Relaxed point defects in Dy2Pt6Ga (C2/m)

Each is one defect in a periodic cell, named by the atoms that it adds and removes. Nearby atoms may have rearranged, and its site needn't be the most stable one. Unless it was free, the lattice is the bulk crystal's, which may come from another functional.

One interstitial B atom (BDy4Ga2Pt12), relaxed in r2SCAN with the lattice free:
19
Lattice="-0.0003 -5.6085 0.0001 4.1146 14.0213 6.6674 -5.5436 -14.021 5.4318" pbc="T T T"
Pt 0.671 -1.491 1.875
Pt 0.671 1.482 1.875
B -0.322 -0.004 2.996
Pt -3.62 -14.025 3.737
Pt -1.315 -7.099 4.117
Pt -1.315 -4.126 4.117
Pt 1.252 -0.004 4.403
Dy -3.816 -11.221 4.617
Dy 1.053 2.8 5.376
Ga -0.692 -0.004 6.064
Dy -2.372 -8.417 6.807
Dy 2.418 5.604 7.284
Pt -2.568 -5.613 7.687
Pt -0.063 -1.442 8.001
Pt -0.063 1.434 8.001
Pt 2.219 8.409 8.257
Pt -2.01 -7.051 10.09
Pt -2.01 -4.174 10.09
Ga -1.381 -0.004 12.027
